Relaxed structures: amorphous SiO2/HfO2 with an oxide layer of 50% Li and 50% Pr

Each slab has the added oxide between SiO2 below and HfO2 above. Learned potentials melted, quenched and relaxed it. DFT then relaxed only its middle, for up to 12 steps.

A slab (Hf24Li4O104Pr4Si24), relaxed in r2SCAN:
160
Lattice="10.5 0 0 0 10.5 0 0 0 28" pbc="T T F"
O 3.55 8.438 5.006
O 6.117 7.909 5.067
O 8.722 7.001 5.238
O 0.806 8.001 5.2
O 2.307 5.9 5.447
Si 2.321 7.546 5.628
O 5.354 0.035 5.665
O 6.654 5.325 5.708
Si 4.986 8.916 5.692
Si 7.18 6.887 5.798
O 6.625 2.439 6.069
Si 10.06 7.42 6.104
O 7.717 10.283 6.533
Si 6.469 0.862 6.59
O 0.992 3.598 6.641
Si 6.401 3.985 6.65
Si 1.484 5.181 6.695
O 0.138 6.085 6.865
O 4.889 4.062 7.22
O 2.421 7.739 7.242
O 9.618 8.591 7.156
O 7.299 7.582 7.283
O 4.834 8.659 7.298
Si 8.091 9.01 7.521
O 7.447 4.266 7.85
O 2.571 5.163 7.921
Si 1.266 2.675 7.975
O 0.709 1.144 8.088
Si 3.432 8.661 8.093
O 2.777 10.134 8.085
O 6.251 1.048 8.214
O 2.889 2.609 8.167
Si 3.678 4.028 8.287
Si 1.513 0.042 8.966
O 7.881 9.531 9.004
O 0.513 3.518 9.187
Si 7.49 4.849 9.382
Si 6.848 0.187 9.521
O 0.728 9.207 9.465
O 8.601 6.032 9.581
O 3.591 8.132 9.575
Li 8.896 2.235 9.841
O 6.112 5.603 9.827
O 4.084 4.157 9.853
O 1.918 0.813 10.334
O 5.677 9.877 10.293
O 7.877 3.691 10.402
O 7.662 1.086 10.537
Si 0.533 3.697 10.817
Si 4.97 5.126 10.867
Si 0.519 8.681 10.999
Si 9.104 6.214 11.106
Si 3.447 7.864 11.138
O 9.843 7.644 11.181
O 10.386 2.201 11.255
Li 3.509 2.78 11.376
O 10.204 5.005 11.374
O 4.083 6.406 11.381
O 1.926 3.864 11.539
O 1.852 7.863 11.531
Si 0.922 0.974 11.622
O 4.671 1.403 11.618
Si 5.066 10.375 11.714
O 0.201 10.034 11.857
O 4.055 9.068 12.067
O 5.411 4.277 12.159
O 7.939 6.285 12.243
Pr 7.107 2.474 12.326
O 1.888 1.269 12.816
O 6.126 10.376 12.987
Pr 1.567 5.212 13.502
O 8.996 2.886 13.694
Si 8.113 6.439 13.893
O 3.156 3.206 13.997
Si 2.698 1.676 14.148
O 9.676 5.975 14.099
O 3.442 6.202 14.18
O 3.913 0.563 14.31
Si 5.568 0.454 14.442
O 7.368 5.135 14.644
O 7.557 7.776 14.563
O 6.189 1.909 14.667
Pr 4.953 4.518 14.678
Pr 3.675 8.365 15.004
Hf 9.269 4.143 15.063
O 1.641 1.397 15.317
Li 0.44 10.32 15.426
O 0.736 4.403 15.528
O 1.556 8.83 15.459
O 5.755 9.744 15.505
Hf 7.093 8.399 16.508
O 5.692 6.648 16.612
Li 6.592 2.085 16.66
O 5.671 3.747 16.78
O 8.396 3.676 16.842
O 8.378 9.858 16.781
O 3.042 3.34 17.021
O 8.304 6.761 17.045
O 3.16 7.151 16.965
O 3.202 10.25 17.117
O 0.677 6.728 17.245
Hf 1.97 1.492 17.3
Hf 6.931 5.211 17.387
O 0.535 0.073 17.478
Hf 1.514 4.849 17.477
Hf 1.655 8.569 17.468
O 0.572 2.871 17.779
O 5.576 8.714 18.137
O 5.478 1.562 18.267
Hf 4.447 3.372 18.486
Hf 4.418 6.953 18.48
Hf 9.304 10.128 18.532
Hf 9.365 3.349 18.646
Hf 9.621 6.837 18.614
Hf 4.494 10.367 18.629
O 5.516 5.196 18.839
O 0.117 5.008 18.897
O 2.973 5.119 18.94
O 0.171 8.563 18.862
O 8.544 1.523 19.008
O 3.025 1.584 19.072
O 8.145 5.042 19.066
O 8.191 8.489 19.086
O 3.074 8.555 19.099
O 4.174 3.319 20.713
O 9.423 3.316 20.711
O 4.175 6.808 20.711
O 9.423 6.813 20.711
O 4.177 10.309 20.707
O 9.429 10.311 20.71
O 1.644 3.312 20.902
O 6.894 3.313 20.905
O 1.645 6.811 20.902
O 6.895 6.811 20.907
O 1.649 10.312 20.909
O 6.9 10.31 20.899
Hf 2.761 1.563 21.192
Hf 8.012 1.563 21.187
Hf 2.764 5.062 21.193
Hf 8.013 5.062 21.193
Hf 2.764 8.56 21.189
Hf 8.015 8.561 21.193
Hf 0.175 3.312 22.296
Hf 5.426 3.312 22.298
Hf 0.177 6.811 22.296
Hf 5.426 6.81 22.299
Hf 0.176 10.311 22.298
Hf 5.429 10.309 22.291
O 1.32 1.563 22.721
O 4.129 1.564 22.662
O 6.571 1.559 22.712
O 9.377 1.565 22.664
O 1.324 5.059 22.719
O 4.13 5.069 22.672
O 6.574 5.058 22.723
O 9.381 5.069 22.669
O 1.326 8.559 22.719
O 4.133 8.562 22.661
O 6.576 8.563 22.719
O 9.383 8.564 22.668

A slab (Hf24Li4O104Pr4Si24), relaxed in r2SCAN:
160
Lattice="10.5 0 0 0 10.5 0 0 0 28" pbc="T T F"
O 10.174 3.996 5.174
O 0.719 6.55 5.242
O 10.313 9.225 5.334
O 7.575 3.194 5.476
O 9.475 1.37 5.565
O 2.319 4.42 5.552
O 6.128 1.006 5.652
O 4.923 3.544 5.826
Si 0.816 5 5.806
Si 9.132 2.937 5.882
Si 0.765 8.012 5.945
O 2.261 8.677 6.005
O 4.152 6.164 6.094
Si 10.264 0.127 6.218
Si 6.217 2.586 6.153
O 5.412 8.695 6.228
Si 3.755 4.588 6.325
O 3.888 0.28 6.405
O 1.303 0.606 6.434
Si 5.433 10.312 6.546
Si 2.505 10.096 6.807
Si 4.936 7.294 6.971
O 0.504 5.069 7.404
O 6.242 6.45 7.418
O 9.269 3.171 7.486
O 0.287 7.834 7.489
O 9.679 10.195 7.681
O 6.409 2.52 7.778
O 8.171 8.088 7.839
O 3.454 4.271 7.889
O 6.099 10.469 8.029
Si 9.619 8.668 8.239
Si 9.75 4.507 8.271
O 4.032 7.667 8.275
O 8.523 5.543 8.398
Si 7.463 6.754 8.411
O 2.544 9.824 8.399
Si 6.594 1.3 8.839
Li 9.59 1.622 8.787
Si 3.235 8.641 9.301
O 8.046 1.194 9.478
Si 3.288 4.125 9.503
O 2.245 2.837 9.713
O 10.204 3.933 9.683
O 1.944 7.833 9.841
O 9.906 8.588 9.823
O 6.951 6.916 9.917
O 5.473 1.491 10.023
O 4.665 3.889 10.281
O 2.493 5.304 10.293
O 3.997 9.417 10.43
Si 0.828 3.041 10.485
Li 9.258 10.459 10.594
O 0.168 1.613 10.735
Si 0.687 8.085 10.82
Si 5.236 2.619 11.184
O 0.471 6.583 11.462
Si 7.012 7.003 11.515
Pr 2.639 0.302 11.647
Si 1.647 5.453 11.7
O 0.941 3.936 11.845
O 0.869 9.285 11.831
O 6.568 2.963 11.969
O 8.067 8.139 11.965
O 5.549 7.367 12.115
O 8.363 0.272 12.155
O 4.074 2.141 12.241
O 7.382 5.54 12.156
Pr 8.742 2.452 12.283
O 2.488 5.702 13.026
O 3.741 9.221 12.976
Si 7.939 9.462 12.954
Si 5.151 8.495 13.196
O 6.344 9.569 13.339
Si 6.879 5.228 13.679
O 10.008 2.019 14.225
O 5.376 5.016 14.22
O 8.835 9.276 14.249
O 2.48 0.549 14.269
O 7.687 3.871 14.257
O 7.36 6.555 14.546
Pr 3.872 2.383 14.689
O 4.769 7.917 14.694
O 0.105 5.231 14.81
O 1.569 7.708 14.85
Hf 2.879 9.195 14.839
Li 9.884 0.126 15.024
Hf 2.106 5.711 15.031
O 2.063 3.637 15.156
Pr 9.643 7.409 15.309
Hf 0.063 3.315 15.511
Si 7.184 3.468 15.794
Hf 5.693 6.5 15.879
O 5.926 2.479 16.041
O 8.561 2.926 16.448
O 3.876 5.803 16.406
O 6.781 4.853 16.527
O 10.206 9.35 16.563
O 3.659 9.533 16.583
O 1.48 5.942 17.026
O 3.495 2.357 17.239
O 9.175 5.931 17.197
O 0.378 2.502 17.381
O 6.532 7.062 17.614
O 7.037 1.15 18.24
Hf 5.391 2.33 18.196
Hf 8.655 2.325 18.449
Hf 7.591 5.56 18.374
Hf 3.255 5.756 18.387
Hf 0.15 9.428 18.409
Hf 2.021 2.367 18.516
Hf 0.205 5.894 18.504
O 1.682 8.078 18.488
Hf 3.288 9.373 18.491
O 1.736 0.289 18.571
O 6.979 3.646 18.668
O 1.721 4.409 18.932
O 4.464 0.627 19.035
O 9.564 0.601 19.046
O 4.421 4.203 18.957
O 9.467 4.276 19.047
O 4.178 7.547 18.994
O 9.684 7.646 19.06
Li 7.087 9.956 19.11
O 2.988 2.408 20.638
O 8.239 2.41 20.643
O 2.98 5.894 20.641
O 8.229 5.894 20.643
O 2.987 9.398 20.64
O 8.239 9.398 20.641
O 0.262 2.4 20.833
O 5.513 2.404 20.836
O 0.256 5.897 20.837
O 5.505 5.902 20.842
O 0.263 9.395 20.83
O 5.509 9.399 20.837
Hf 9.649 0.647 21.123
Hf 4.398 0.653 21.125
Hf 9.639 4.147 21.129
Hf 4.392 4.151 21.128
Hf 4.392 7.65 21.128
Hf 9.644 7.646 21.126
Hf 1.73 2.399 22.221
Hf 6.981 2.403 22.226
Hf 1.725 5.895 22.225
Hf 6.976 5.9 22.229
Hf 1.729 9.395 22.221
Hf 6.979 9.4 22.223
O 0.582 0.645 22.648
O 3.02 0.651 22.589
O 8.272 0.652 22.59
O 3.016 4.149 22.599
O 8.266 4.151 22.604
O 3.017 7.648 22.596
O 8.269 7.648 22.594
O 5.832 0.651 22.651
O 0.575 4.146 22.655
O 5.825 4.151 22.657
O 0.578 7.648 22.653
O 5.828 7.654 22.658

A slab (Hf24Li4O104Pr4Si24), relaxed in r2SCAN:
160
Lattice="10.5 0 0 0 10.5 0 0 0 29" pbc="T T F"
O 3.506 0.895 5.472
O 6.03 0.002 5.599
O 0.724 1.404 5.623
O 8.492 1.073 5.7
O 3.828 8.836 5.911
Si 4.524 10.298 6.136
Si 2.151 1.126 6.355
Si 7.138 0.727 6.545
Si 9.848 1.529 6.48
O 7.426 4.479 6.529
O 1.508 7.546 6.473
O 4.62 3.964 6.585
O 1.972 4.996 6.681
O 9.909 5.659 6.763
O 9.697 3.078 6.886
Si 2.565 8.672 6.956
O 6.497 2.115 7.116
Si 0.924 6.165 7.147
O 1.912 10.171 7.077
Si 6.124 3.7 7.187
Si 8.919 4.444 7.234
O 2.488 2.455 7.251
Si 3.104 3.962 7.252
O 7.571 10.186 7.729
O 4.598 0.019 7.773
O 9.974 0.565 7.793
O 3.237 8.404 8.43
Si 8.942 10.105 8.611
O 6.092 4.233 8.731
O 3.309 4.565 8.717
O 0.801 6.593 8.716
O 9.435 8.549 8.845
O 8.658 4.427 8.853
Si 4.135 9.627 9.058
Si 7.35 3.993 9.739
Si 10.443 7.566 9.718
O 3.201 0.147 9.973
O 8.811 0.297 10.044
O 5.324 9.121 9.991
O 7.256 2.418 10.119
Si 3.852 4.72 10.223
O 1.088 8.552 10.399
O 4.78 6.022 10.542
O 4.62 3.423 10.907
O 9.808 6.768 10.934
Si 7.869 1.176 11.004
O 7.174 4.988 11.02
O 2.435 4.795 11.061
Si 2.771 0.74 11.4
O 1.845 2.128 11.433
O 6.801 7.643 11.428
Si 6.115 6.145 11.492
Si 5.988 9.114 11.479
O 6.836 0.031 11.63
Li 0.683 5.86 11.873
Si 0.872 8.862 11.969
Si 2.081 3.619 12.136
O 4.111 1.166 12.229
O 8.664 1.921 12.153
Li 8.73 7.707 12.243
O 1.878 10.183 12.256
Si 4.66 2.726 12.396
O 9.908 9.309 12.419
O 5.076 9.079 12.782
O 0.884 4.178 13.002
O 5.684 5.817 13.011
O 1.356 7.664 12.991
O 3.379 3.462 13.146
O 5.989 2.546 13.226
Li 7.856 3.191 13.284
Pr 10.31 1.02 13.447
Li 3.512 8.38 13.673
Pr 5.758 0.358 14.325
O 8.841 7.186 14.394
Si 5.167 6.017 14.543
O 8.167 0.237 14.623
O 9.583 3.015 14.634
Hf 0.172 7.792 14.707
O 3.769 6.768 14.772
O 0.358 9.782 14.888
O 1.641 1.651 14.988
O 5.071 4.5 15.144
O 3.712 9.766 15.088
Pr 1.395 3.999 15.319
O 6.194 6.907 15.438
O 0.505 6.184 15.842
O 8.126 4.742 15.944
Hf 1.959 10.421 15.952
Si 8.973 3.381 16.058
Hf 8.056 6.687 16.271
O 5.421 2.103 16.442
Hf 8.677 10.351 16.43
Si 4.942 3.634 16.485
O 1.743 8.274 16.466
O 8.104 2.12 16.629
O 9.342 8.352 16.664
Pr 4.242 8.062 16.777
O 6.734 9.709 16.865
O 3.395 3.867 17.046
O 10.252 3.599 17.092
O 0.062 0.283 17.207
O 6.102 4.215 17.554
O 3.22 10.189 17.555
Hf 0.455 7.379 17.751
O 6.693 7.054 18.026
O 9.289 6.122 18.103
Hf 6.872 2.234 18.251
O 8.209 0.608 18.633
O 1.361 5.796 18.598
O 4.233 6.15 18.729
Hf 10.082 4.495 18.908
Hf 6.738 9.532 18.926
O 5.534 0.93 18.992
Hf 2.968 4.546 18.974
Hf 6.037 5.528 19.076
Hf 10.48 0.032 19.164
Hf 3.606 0.275 19.296
O 8.212 3.499 19.35
O 0.869 8.706 19.276
O 1.654 0.881 19.441
O 4.764 8.962 19.435
O 1.294 3.485 19.526
O 4.746 3.606 19.552
O 8.343 8.688 19.592
O 3.028 4.709 21.123
O 6.533 4.708 21.119
O 10.043 4.708 21.123
O 3.037 9.958 21.13
O 6.541 9.959 21.132
O 10.042 9.96 21.126
O 3.04 2.182 21.323
O 6.544 2.183 21.32
O 10.043 2.182 21.325
O 3.036 7.433 21.324
O 6.537 7.432 21.315
O 10.036 7.434 21.318
Hf 1.291 3.299 21.611
Hf 4.79 3.298 21.605
Hf 8.294 3.297 21.607
Hf 4.788 8.55 21.614
Hf 1.286 8.55 21.611
Hf 8.288 8.55 21.61
Hf 3.042 0.713 22.714
Hf 6.543 0.715 22.714
Hf 10.042 0.711 22.714
Hf 3.034 5.96 22.708
Hf 6.535 5.963 22.703
Hf 10.036 5.964 22.708
O 1.293 1.862 23.141
O 4.794 1.862 23.134
O 8.292 1.863 23.141
O 1.287 4.67 23.085
O 4.783 4.669 23.073
O 8.287 4.672 23.074
O 1.283 7.112 23.138
O 4.788 7.11 23.136
O 8.284 7.112 23.135
O 1.289 9.919 23.086
O 4.791 9.92 23.087
O 8.296 9.919 23.084

A slab (Hf24Li4O104Pr4Si24), relaxed in r2SCAN:
160
Lattice="10.5 0 0 0 10.5 0 0 0 28" pbc="T T F"
O 4.682 3.587 5.088
O 3.889 1.062 5.172
O 7.399 4.626 5.2
O 5.248 6.187 5.166
O 4.439 8.883 5.262
O 2.062 2.992 5.525
O 0.279 1.008 5.605
Si 5.783 4.693 5.584
Si 3.622 2.554 5.811
O 9.86 3.636 5.776
O 9.553 6.292 5.934
O 8.658 9.953 5.861
Si 5.192 7.603 5.96
Si 4.602 10.347 5.97
O 6.201 0.14 6.137
Si 0.587 2.57 6.097
Si 8.778 4.847 6.101
O 6.732 8.081 6.237
O 0.325 8.695 6.372
Si 10.162 10.208 6.402
Si 7.301 9.563 6.64
Si 10.303 7.266 7.026
O 5.727 4.439 7.176
O 4.367 7.405 7.331
O 3.867 2.398 7.431
O 4.069 10.345 7.515
O 8.222 4.952 7.647
O 1.017 6.368 7.642
O 0.714 2.523 7.713
O 10.142 0.188 7.956
O 7.586 9.566 8.242
Si 6.739 4.906 8.334
O 9.318 7.638 8.27
Si 4.22 1.172 8.457
Si 10.347 1.604 8.724
Si 4.479 6.776 8.804
O 8.843 2.172 8.853
O 5.951 6.103 9.005
Li 2.267 2.752 9.057
O 3.189 5.86 9.073
Si 1.716 6.677 9.118
O 5.63 1.142 9.238
Si 8.498 8.653 9.232
O 6.751 3.712 9.425
O 1.871 8.205 9.353
Li 2.859 9.638 9.413
O 3.032 1.105 9.494
O 4.724 8.017 9.865
Si 7.934 2.806 10.032
O 0.587 1.848 10.145
O 7.473 7.873 10.193
O 9.454 9.541 10.21
O 0.94 5.87 10.33
Si 5.951 0.854 10.818
O 8.832 3.818 10.88
Si 6.02 8.19 10.881
O 7.366 1.631 11
O 6.011 9.801 11.207
Si 0.795 1.673 11.747
Si 9.962 9.318 11.741
O 4.874 1.529 11.818
Si 0.65 6.341 11.86
O 0.212 7.901 11.879
O 0.566 0.079 12.078
O 5.895 7.234 12.148
O 2.298 2.018 12.272
Si 9.275 3.947 12.431
O 9.988 5.391 12.478
O 10.327 2.658 12.604
Si 3.856 2.204 12.85
O 8.82 9.439 12.818
O 1.921 6.163 12.851
O 4.29 3.712 13.243
O 8.051 3.873 13.462
Pr 6.238 5.537 13.53
O 2.248 8.415 14.178
O 3.733 1.411 14.292
Si 1.974 6.844 14.365
Pr 1.76 10.487 14.415
Li 8.377 2.2 14.748
Li 5.28 0.593 15.046
Pr 8.29 9.272 14.957
O 3.297 6.165 15.091
O 0.556 6.503 15.101
O 7.054 6.874 15.082
O 10.231 0.533 15.186
O 7.074 0.744 15.2
Pr 3.41 3.819 15.454
O 1.902 2.35 16.713
O 5.065 2.406 16.801
O 8.722 2.38 16.806
O 5.098 5.009 16.752
O 8.89 7.736 16.812
O 1.892 10.354 16.901
O 1.88 5.012 16.987
O 8.791 5.191 16.955
O 1.842 7.607 17.035
O 5.271 7.591 17.016
O 5.125 10.387 16.952
Hf 10.416 1.123 17.128
Hf 0.083 6.433 17.092
Hf 7.112 6.53 17.08
O 8.677 10.358 17.133
Hf 6.981 1.173 17.216
Hf 3.556 6.536 17.302
Hf 3.501 1.156 17.462
Hf 8.75 3.816 18.398
Hf 1.7 3.766 18.526
Hf 5.266 3.849 18.464
Hf 1.774 9.005 18.499
Hf 5.305 9.018 18.498
O 0.007 2.651 18.553
O 6.969 2.706 18.596
O 7.102 7.926 18.631
Hf 8.846 8.966 18.558
O 0.043 7.86 18.704
O 3.483 2.685 18.784
O 6.93 5.213 18.828
O 3.546 7.963 18.809
O 0.05 5.167 18.888
O 3.587 5.24 18.936
O 0.067 10.433 18.868
O 6.907 10.472 18.934
O 3.493 10.442 19.009
O 1.758 4.059 20.606
O 5.257 4.059 20.605
O 8.752 4.06 20.608
O 1.768 9.309 20.602
O 5.269 9.308 20.606
O 8.763 9.311 20.602
O 1.76 1.338 20.796
O 5.262 1.337 20.802
O 8.761 1.341 20.799
O 1.762 6.587 20.8
O 5.264 6.588 20.802
O 8.763 6.588 20.801
Hf 0.01 0.226 21.081
Hf 3.511 0.224 21.085
Hf 7.012 0.224 21.089
Hf 0.011 5.474 21.088
Hf 3.512 5.475 21.086
Hf 7.011 5.473 21.09
Hf 1.758 2.81 22.189
Hf 5.258 2.812 22.191
Hf 8.758 2.81 22.192
Hf 1.765 8.062 22.187
Hf 5.266 8.061 22.192
Hf 8.765 8.061 22.189
O 0.01 1.663 22.612
O 3.506 1.666 22.611
O 7.01 1.664 22.616
O 0.003 4.106 22.562
O 3.507 4.109 22.563
O 7.001 4.106 22.566
O 0.015 6.915 22.616
O 3.513 6.918 22.611
O 7.015 6.914 22.617
O 0.014 9.357 22.555
O 3.516 9.36 22.563
O 7.017 9.357 22.565

A slab (Hf24Li4O104Pr4Si24), relaxed in r2SCAN:
160
Lattice="10.5 0 0 0 10.5 0 0 0 29" pbc="T T F"
O 6.337 0.711 5.538
O 6.951 3.549 5.469
O 4.456 2.57 5.839
O 8.089 6.135 5.794
O 9.718 8.455 5.851
Si 6.037 2.273 5.98
O 7.079 8.586 6.021
O 1.895 8.942 6.003
O 0.237 0.528 6.146
Si 7.242 4.876 6.441
Si 8.378 7.651 6.386
Si 0.393 9.435 6.445
O 2.039 2.406 6.476
O 3.613 6.975 6.53
O 4.548 9.423 6.51
Si 6.135 9.835 6.46
O 5.799 5.492 6.835
Si 3.227 8.515 6.858
O 9.952 2.892 6.967
Si 0.662 1.818 7.052
Si 3.451 2.865 7.095
O 3.433 4.455 7.377
Si 4.321 5.8 7.401
O 6.229 2.314 7.578
O 8.01 4.345 7.786
O 8.595 7.397 7.974
O 6.647 10.227 7.957
O 0.296 9.447 8.058
Si 8.977 3.139 8.249
O 2.76 8.645 8.432
O 3.767 2.085 8.512
Si 6.831 1.205 8.578
O 0.946 1.65 8.662
O 8.358 1.677 8.681
O 4.397 6.359 8.897
Si 1.286 8.733 9.119
O 0.512 7.299 9.296
Si 9.317 7.667 9.444
O 9.842 3.475 9.608
O 5.947 1.441 9.928
Si 4.551 2.375 9.894
Si 0.661 2.567 9.996
O 4.815 3.946 10.007
O 9.171 9.049 10.188
O 1.903 3.549 10.334
Si 4.511 5.526 10.255
O 8.364 6.618 10.307
O 1.592 9.343 10.563
O 3.096 5.797 11.008
O 5.802 6.032 10.999
Li 10.371 9.988 11.106
O 3.951 1.792 11.279
O 0.361 1.764 11.409
Si 7.237 6.559 11.447
Li 5.296 0.335 11.513
Si 2.122 4.614 11.582
O 0.788 5.089 12.203
O 6.807 7.942 12.291
O 4.568 9.483 12.443
O 7.891 5.644 12.575
Pr 2.397 8.553 12.589
O 3.15 3.9 12.664
Si 3.662 2.364 12.822
O 0.652 10.101 12.904
Si 0.838 1.17 12.96
Pr 9.284 3.889 13.043
Si 5.412 8.311 13.195
O 2.415 1.442 13.281
O 4.316 7.162 13.412
O 4.957 2.272 13.724
O 10.44 1.982 14.011
Pr 8.545 7.456 14.09
Li 3.894 5.422 14.176
O 7.79 2.823 14.506
O 6.211 8.904 14.522
O 9.768 5.404 14.642
O 1.034 7.855 14.807
O 9.417 9.639 14.992
O 6.9 6.481 15.086
O 2.484 4.893 15.394
Hf 6.06 2.65 15.46
O 6.71 0.638 15.682
O 5.222 4.56 15.741
Hf 0.768 5.814 15.808
Si 0.066 8.805 15.785
Pr 9.053 1.311 15.855
Si 5.895 9.756 15.89
O 4.318 10.069 16.006
Si 5.795 6.044 16.114
O 4.503 7.029 16.293
O 9.573 7.551 16.335
O 4.256 2.298 16.621
O 0.795 9.721 16.89
Hf 3.036 3.847 17.016
O 7.306 2.7 17.176
O 0.79 4.458 17.308
O 6.504 9.059 17.301
Hf 3.3 0.565 17.421
O 1.943 2.14 17.537
O 1.378 6.847 17.486
O 6.617 6.059 17.551
Hf 3.307 7.261 17.853
Hf 8.259 7.498 17.998
O 2.878 9.162 18.159
O 9.513 1.303 18.297
O 3.949 5.179 18.315
O 9.24 6.039 18.655
O 4.612 0.501 18.833
O 9.503 8.851 18.764
Hf 7.91 2.513 19
Hf 0.958 9.15 18.992
Hf 0.539 5.565 19.133
Hf 0.635 2.337 19.155
Hf 5.684 9.441 19.249
Hf 5.689 5.745 19.31
O 4.645 7.593 19.288
Li 8.826 10.353 19.319
O 9.588 3.604 19.396
O 1.493 0.479 19.645
O 7.198 0.48 19.663
O 1.763 3.978 19.707
O 6.825 4.103 19.702
O 1.654 7.364 19.741
O 7.077 7.545 19.688
O 0.508 2.262 21.346
O 0.508 5.763 21.348
O 0.509 9.262 21.348
O 5.757 2.263 21.353
O 5.758 5.762 21.354
O 5.759 9.261 21.353
O 3.036 2.257 21.548
O 8.284 2.257 21.549
O 3.036 5.758 21.547
O 8.284 5.758 21.548
O 3.037 9.258 21.545
O 8.286 9.257 21.549
Hf 1.924 0.507 21.832
Hf 7.173 0.506 21.837
Hf 1.923 4.007 21.831
Hf 7.172 4.008 21.837
Hf 1.923 7.507 21.831
Hf 7.172 7.507 21.837
Hf 4.509 2.256 22.938
Hf 9.761 2.257 22.932
Hf 4.508 5.757 22.937
Hf 9.76 5.757 22.933
Hf 4.508 9.256 22.936
Hf 9.761 9.255 22.935
O 0.555 0.511 23.305
O 5.804 0.509 23.309
O 0.555 4.009 23.303
O 5.804 4.009 23.311
O 0.556 7.51 23.305
O 5.804 7.51 23.311
O 3.364 0.507 23.36
O 8.616 0.507 23.36
O 3.363 4.008 23.359
O 8.615 4.008 23.359
O 3.363 7.507 23.358
O 8.615 7.506 23.361

A slab (Hf24Li4O104Pr4Si24), relaxed in r2SCAN:
160
Lattice="10.5 0 0 0 10.5 0 0 0 28" pbc="T T F"
O 7.549 8.555 5.014
O 9.002 6.321 5.196
O 10.416 8.448 5.151
O 5.518 10.246 5.359
O 6.22 2.295 5.546
Si 8.935 7.883 5.555
O 3.552 1.296 5.656
O 8.865 1.651 5.739
O 2.024 6.709 5.808
O 2.268 9.375 5.767
O 0.997 1.225 5.884
Si 5.123 1.172 6.036
O 8.237 4.099 6.005
O 0.493 4.634 5.954
Si 1.264 8.144 6.055
Si 6.49 9.203 6.093
Si 9.44 5.14 6.224
Si 2.34 0.419 6.29
Si 7.66 2.62 6.258
Si 10.136 1.412 6.709
Si 1.809 5.321 6.675
O 5.609 8.139 6.949
O 3.163 4.462 6.977
O 7.305 10.165 7.141
O 8.773 8.165 7.164
O 9.89 0.076 7.587
O 0.75 8.021 7.604
O 5.156 1.197 7.674
O 10.246 2.674 7.738
O 9.471 5.821 7.701
O 2.434 0.303 7.9
O 7.465 2.416 7.862
Si 8.641 9.618 7.866
O 1.423 5.681 8.227
O 5.323 3.706 8.374
Si 4.047 4.688 8.369
O 4.529 6.225 8.38
Si 0.167 6.698 8.4
Si 5.025 7.752 8.425
Si 6.013 2.256 8.571
O 3.753 8.69 8.841
Si 2.656 9.778 9.094
Si 10.266 2.903 9.383
O 6.102 7.964 9.522
O 8.463 9.492 9.476
O 3.282 4.107 9.675
O 10.006 4.383 9.914
O 10.306 6.937 9.936
O 9.139 1.92 10.035
O 1.202 2.507 10.026
O 6.36 1.895 10.082
O 1.925 9.907 10.41
Si 2.431 3.31 10.838
Si 9.573 5.692 10.774
Si 7.77 1.931 10.925
O 8.024 5.765 10.866
Li 0.596 0.425 11.101
Si 8.398 9.497 11.117
Pr 6.144 6.776 11.43
O 7.766 0.47 11.634
O 3.107 1.97 11.556
O 9.893 9.48 11.691
O 2.114 4.42 11.921
O 7.753 3.057 12.027
Li 1.689 6.307 12.041
O 7.412 8.584 11.997
O 10.312 5.804 12.229
O 4.533 7.834 12.849
O 1.845 8.244 12.907
O 1.197 0.606 12.998
Si 2.725 1.184 12.961
O 3.685 10.33 13.185
O 5.953 5.204 13.251
Si 3.309 8.717 13.406
Hf 0.201 9.384 13.587
Li 2.22 4.101 13.714
Hf 7.141 3.693 13.817
Si 10.008 5.838 13.847
Pr 6.712 10.405 13.836
O 5.779 2.137 14.041
O 2.929 2.274 14.136
O 8.811 4.843 14.241
O 9.698 7.385 14.195
O 8.896 9.86 14.439
O 0.859 5.252 14.57
O 8.448 2.264 14.866
Pr 5.016 6.512 14.934
Li 9.988 3.396 15
O 3.372 8.357 15.016
O 3.341 4.731 15.337
O 6.719 8.463 15.271
Hf 4.427 2.988 15.353
O 0.761 9.166 15.516
O 6.162 4.2 15.732
Hf 8.591 8.297 15.763
O 6.94 0.647 16.247
Si 8.166 1.706 16.348
Hf 1.685 5.135 16.5
O 0.401 3.609 16.668
Hf 2.217 8.498 16.683
O 0.767 6.855 16.829
O 8.604 6.487 16.885
O 3.871 2.313 17.015
O 5.995 6.565 16.968
O 9.473 1.185 17.197
O 7.984 3.009 17.352
Hf 7.21 4.969 17.41
O 3.195 6.645 17.378
O 4.289 9.539 17.365
O 8.548 9.232 17.583
Hf 6.223 9.862 17.749
O 1.701 10.067 17.784
Hf 9.917 3.139 18.353
Hf 10.284 10.177 18.404
Hf 9.984 6.475 18.453
Hf 4.84 6.707 18.524
Pr 3.439 0.894 18.675
O 8.746 4.835 18.78
O 0.786 4.908 18.803
O 5.899 0.881 18.867
O 5.857 4.996 18.925
O 0.599 1.499 19.045
O 0.343 8.273 19.001
O 6.007 8.267 19.022
O 4.608 3.096 20.622
O 9.86 3.099 20.612
O 4.609 6.593 20.621
O 9.861 6.591 20.611
O 4.613 10.092 20.619
O 9.864 10.091 20.611
O 1.888 3.087 20.813
O 7.135 3.091 20.816
O 1.888 6.587 20.815
O 7.137 6.59 20.817
O 1.89 10.088 20.81
O 7.138 10.09 20.812
Hf 0.778 1.337 21.095
Hf 6.025 1.34 21.105
Hf 0.774 4.838 21.098
Hf 6.023 4.841 21.106
Hf 0.777 8.336 21.096
Hf 6.026 8.341 21.105
Hf 3.358 3.086 22.205
Hf 8.613 3.091 22.199
Hf 3.36 6.586 22.205
Hf 8.614 6.589 22.2
Hf 3.36 10.086 22.203
Hf 8.614 10.089 22.197
O 2.213 1.335 22.627
O 4.656 1.34 22.577
O 7.468 1.339 22.626
O 9.908 1.343 22.565
O 2.212 4.835 22.628
O 4.653 4.841 22.58
O 7.466 4.84 22.63
O 9.906 4.843 22.572
O 2.213 8.338 22.627
O 4.655 8.339 22.576
O 7.467 8.342 22.627
O 9.908 8.339 22.567
